Relaxed crystal structures

SrCa3N4 (Cm), relaxed in r2SCAN:
{"group": "Cm", "cell": {"a": 13.021, "b": 3.637, "c": 6.366, "beta": 97.02}, "sites": [["Ca", "2a", 0.157, 0, 0.394], ["Ca", "2a", 0.8314, 0, 0.636], ["Ca", "2a", 0.3443, 0, 0.1058], ["Sr", "2a", 0.6287, 0, 0.9163], ["N", "2a", 0.2348, 0, 0.755], ["N", "2a", 0.7525, 0, 0.2689], ["N", "2a", 0.0106, 0, 0.1201], ["N", "2a", 0.9598, 0, 0.9418]]}

LiCa2IrN2 (Pmmm), relaxed in r2SCAN:
{"group": "Pmmm", "cell": {"a": 3.67, "b": 3.952, "c": 6.777}, "sites": [["Ca", "2q", 0, 0, 0.2578], ["Ir", "1f", 0.5, 0.5, 0], ["N", "1e", 0, 0.5, 0], ["Li", "1h", 0.5, 0.5, 0.5], ["N", "1d", 0.5, 0, 0.5]]}

Li3Ca4IrN4 (Pmmm), relaxed in r2SCAN:
{"group": "Pmmm", "cell": {"a": 3.695, "b": 3.86, "c": 13.237}, "sites": [["Ca", "2q", 0, 0, 0.1331], ["Ca", "2q", 0, 0, 0.3792], ["Ir", "1f", 0.5, 0.5, 0], ["N", "1e", 0, 0.5, 0], ["Li", "2t", 0.5, 0.5, 0.2537], ["N", "2s", 0.5, 0, 0.2577], ["Li", "1h", 0.5, 0.5, 0.5], ["N", "1g", 0, 0.5, 0.5]]}

Li3Ca4IrN4 (Pmmm), relaxed in r2SCAN:
{"group": "Pmmm", "cell": {"a": 3.696, "b": 7.723, "c": 6.604}, "sites": [["Ca", "4u", 0, 0.2593, 0.253], ["Ir", "1b", 0.5, 0, 0], ["N", "1a", 0, 0, 0], ["Li", "1f", 0.5, 0.5, 0], ["N", "1e", 0, 0.5, 0], ["Li", "1d", 0.5, 0, 0.5], ["Li", "1h", 0.5, 0.5, 0.5], ["N", "2p", 0.5, 0.257, 0.5]]}

LiCa2PtN2 (Pmmm), relaxed in PBEsol:
{"group": "Pmmm", "cell": {"a": 3.723, "b": 3.886, "c": 6.646}, "sites": [["Ca", "2q", 0, 0, 0.2567], ["Pt", "1f", 0.5, 0.5, 0], ["N", "1e", 0, 0.5, 0], ["Li", "1h", 0.5, 0.5, 0.5], ["N", "1d", 0.5, 0, 0.5]]}

Li3Ca4IrN4 (Cmmm), relaxed in PBEsol:
{"group": "Cmmm", "cell": {"a": 13.054, "b": 7.668, "c": 3.686}, "sites": [["Ca", "8p", 0.127, 0.2656, 0], ["Ir", "2d", 0, 0, 0.5], ["N", "2a", 0, 0, 0], ["Li", "2c", 0.5, 0, 0.5], ["N", "2b", 0.5, 0, 0], ["Li", "4h", 0.2274, 0, 0.5], ["N", "4f", 0.25, 0.25, 0.5]]}

Li3Ca4OsN4 (Cmmm), relaxed in PBEsol:
{"group": "Cmmm", "cell": {"a": 12.992, "b": 7.682, "c": 3.711}, "sites": [["Ca", "8p", 0.126, 0.2657, 0], ["Os", "2d", 0, 0, 0.5], ["N", "2a", 0, 0, 0], ["Li", "2c", 0.5, 0, 0.5], ["N", "2b", 0.5, 0, 0], ["Li", "4h", 0.2274, 0, 0.5], ["N", "4f", 0.25, 0.25, 0.5]]}

Ca4Cu3IrN4 (Cmmm), relaxed in PBEsol:
{"group": "Cmmm", "cell": {"a": 13.581, "b": 7.313, "c": 3.674}, "sites": [["Ca", "8p", 0.1266, 0.2565, 0], ["Ir", "2d", 0, 0, 0.5], ["N", "2a", 0, 0, 0], ["Cu", "2c", 0.5, 0, 0.5], ["N", "2b", 0.5, 0, 0], ["Cu", "4h", 0.2452, 0, 0.5], ["N", "4f", 0.25, 0.25, 0.5]]}

Li3Ca4RhN4 (Cmmm), relaxed in r2SCAN:
{"group": "Cmmm", "cell": {"a": 13.15, "b": 7.691, "c": 3.702}, "sites": [["Ca", "8p", 0.1267, 0.2639, 0], ["Rh", "2d", 0, 0, 0.5], ["N", "2a", 0, 0, 0], ["Li", "2c", 0.5, 0, 0.5], ["N", "2b", 0.5, 0, 0], ["Li", "4h", 0.2297, 0, 0.5], ["N", "4f", 0.25, 0.25, 0.5]]}

Li3Ca4RhN4 (Cmmm), relaxed in r2SCAN:
{"group": "Cmmm", "cell": {"a": 13.097, "b": 7.495, "c": 3.844}, "sites": [["Ca", "8p", 0.1266, 0.2345, 0], ["Rh", "2d", 0, 0, 0.5], ["Li", "2c", 0.5, 0, 0.5], ["N", "4j", 0, 0.2548, 0.5], ["Li", "4h", 0.257, 0, 0.5], ["N", "4g", 0.2639, 0, 0]]}

Li3Ca4RhN4 (Pm), relaxed in r2SCAN:
{"group": "Pm", "cell": {"a": 8.652, "b": 3.537, "c": 5.606, "beta": 89.9}, "sites": [["Ca", "1a", 0.16, 0, 0.035], ["Ca", "1a", 0.6515, 0, 0.438], ["Ca", "1b", 0.844, 0.5, 0.8986], ["Ca", "1b", 0.3429, 0.5, 0.4951], ["N", "1a", 0.415, 0, 0.204], ["N", "1a", 0.9008, 0, 0.2231], ["N", "1b", 0.5909, 0.5, 0.7204], ["N", "1b", 0.1044, 0.5, 0.7355], ["Rh", "1a", 0.0451, 0, 0.5528], ["Li", "1a", 0.5446, 0, 0.8833], ["Li", "1b", 0.9168, 0.5, 0.3447], ["Li", "1b", 0.4591, 0.5, 0.0478]]}
